Relaxed surfaces of TaTlZn2O6 (R3)

Miller indices refer to the conventional cell with roughly a = 5.4 Å, c = 14.3 Å. A slab's termination, or an adsorbate's site, needn't be the most stable one. Unless it was free, the lattice is the bulk crystal's, which may come from another functional.

A (2-1-16) slab (36 O, 6 Ta, 6 Tl and 12 Zn atoms), relaxed in r2SCAN+rVV10 with the first 20 atoms held:
60
Lattice="7.7588 0 0 -3.6542 8.4678 0 0 0 24.4629" pbc="T T F"
Tl -0.129 1.619 11.024
O 4.162 3.459 10.987
O 5.426 0.753 11.065
Ta 3.692 1.593 11.096
O 3.06 6.269 11.077
O 0.248 5.028 11.392
Zn -1.821 4.237 11.605
O -0.901 8.28 11.6
O 1.826 2.265 11.707
Zn 2.016 4.218 11.657
O 0.058 0.013 12.756
O -1.045 2.824 12.846
O -2.333 5.775 12.834
Tl -0.129 6.641 12.792
Ta 3.692 6.616 12.864
O 3.902 1.582 13.161
Zn 1.833 0.791 13.373
Zn 5.67 0.773 13.426
O 2.753 4.834 13.368
O 1.826 7.288 13.476
O -1.758 7.925 7.199
O 5.962 0.911 7.388
O 0.596 1.908 7.518
Tl 4.024 0.011 7.592
O -0.722 4.531 7.556
O 4.063 3.401 7.699
Ta 0.218 0.093 7.786
Zn 5.965 2.868 7.807
Zn 2.269 2.69 8.128
O 3.132 7.01 8.191
Tl 3.908 5.076 9.046
O 1.741 4.258 9.22
Ta -0.091 4.88 9.222
O 0.363 6.895 9.169
O 3.152 1.245 9.274
O 0.541 0.096 9.621
O -0.957 3.152 9.766
O -1.921 5.629 9.885
Zn -1.526 7.485 10.017
Zn 2.079 7.492 9.991
O 1.249 2.285 14.503
Tl 3.478 3.197 14.562
O 0.051 5.062 14.572
O -0.884 7.987 14.582
Ta -0.398 3.209 14.672
O 3.997 6.56 14.98
O 6.36 1.352 15.076
O 5.439 3.826 15.282
Zn 1.858 5.708 15.386
Zn -2.098 5.693 15.607
Tl 3.71 8.298 16.22
O 2.521 4.088 16.28
O 1.499 7.412 16.379
Ta -0.337 8.096 16.365
Zn 5.54 2.352 16.718
O -0.354 2.977 16.684
Zn 1.578 2.519 16.821
O 3.912 1.429 16.888
O 1.474 0.595 16.954
O -1.174 6.578 17.013

A (2-1-16) slab (54 O, 9 Ta, 9 Tl and 18 Zn atoms), relaxed in r2SCAN+rVV10 with the first 30 atoms held:
90
Lattice="7.7588 0 0 -3.6542 8.4678 0 0 0 29.7688" pbc="T T F"
O 0.058 0.013 12.756
O -1.045 2.824 12.846
O -2.333 5.775 12.834
Tl -0.129 6.641 12.792
Ta 3.692 6.616 12.864
O 3.902 1.582 13.161
Zn 1.833 0.791 13.373
Zn 5.67 0.773 13.426
O 2.753 4.834 13.368
O 1.826 7.288 13.476
O 0.058 5.036 14.525
O 1.321 2.329 14.602
Ta -0.413 3.17 14.633
Tl 3.526 3.196 14.561
O -1.045 7.846 14.615
O 3.902 6.605 14.929
O 6.407 1.389 15.137
Zn 1.833 5.814 15.142
O 5.48 3.842 15.244
Zn -2.089 5.795 15.195
O 3.712 1.59 16.293
Tl 3.526 8.218 16.33
O 2.61 4.401 16.383
O 1.321 7.352 16.371
Ta -0.413 8.193 16.402
O -0.203 3.159 16.698
Zn 5.488 2.368 16.911
O -1.352 6.411 16.906
O 1.375 0.397 17.013
Zn 1.565 2.35 16.963
O -1.759 7.996 7.24
O 5.964 0.93 7.383
O 0.563 1.969 7.529
O -0.782 4.58 7.525
Tl 4.019 0.087 7.624
O 4.059 3.359 7.716
Ta 0.213 0.151 7.824
Zn 5.995 2.872 7.81
Zn 2.24 2.704 8.193
O 3.152 7.028 8.157
Tl 3.949 5.107 8.933
O 1.732 4.337 9.179
Ta -0.113 4.942 9.175
O 0.364 6.929 9.153
O 3.093 1.239 9.321
O 0.481 0.161 9.666
O -0.963 3.212 9.753
O -1.944 5.727 9.853
Zn 2.129 7.472 9.935
Zn -1.518 7.598 10.029
O 5.436 0.714 10.887
O 4.206 3.464 10.959
Tl -0.179 1.706 11.103
Ta 3.718 1.659 11.128
O 3.059 6.219 11.068
O 0.165 5.051 11.325
O 1.843 2.346 11.594
Zn -1.85 4.297 11.573
Zn 1.991 4.324 11.603
O -0.892 8.326 11.664
O 5 3.938 18.071
O 3.69 6.571 18.065
O 6.23 0.968 18.151
Tl -0.6 4.711 18.208
Ta 3.227 4.67 18.215
O -0.202 8.258 18.445
O 2.344 2.941 18.626
Zn 1.537 7.318 18.599
Zn -2.303 7.352 18.604
O 1.379 5.389 18.73
O 0.76 0.359 19.812
Tl 2.985 1.294 19.886
O -0.352 3.127 19.91
O -1.34 6.143 19.898
Ta 6.876 1.294 19.964
O 3.503 4.628 20.335
O 2.163 7.922 20.308
O 4.964 1.942 20.607
Zn 1.376 3.811 20.816
Zn 5.111 3.764 21.068
Tl 3.232 6.464 21.444
O 2.056 2.171 21.614
O 1.019 5.535 21.694
Ta -0.819 6.213 21.682
Zn 5.052 0.433 22.013
O 6.917 1.006 21.986
Zn 1.095 0.598 22.133
O -0.233 8.006 22.223
O -1.626 4.675 22.343
O -2.665 7.147 22.264
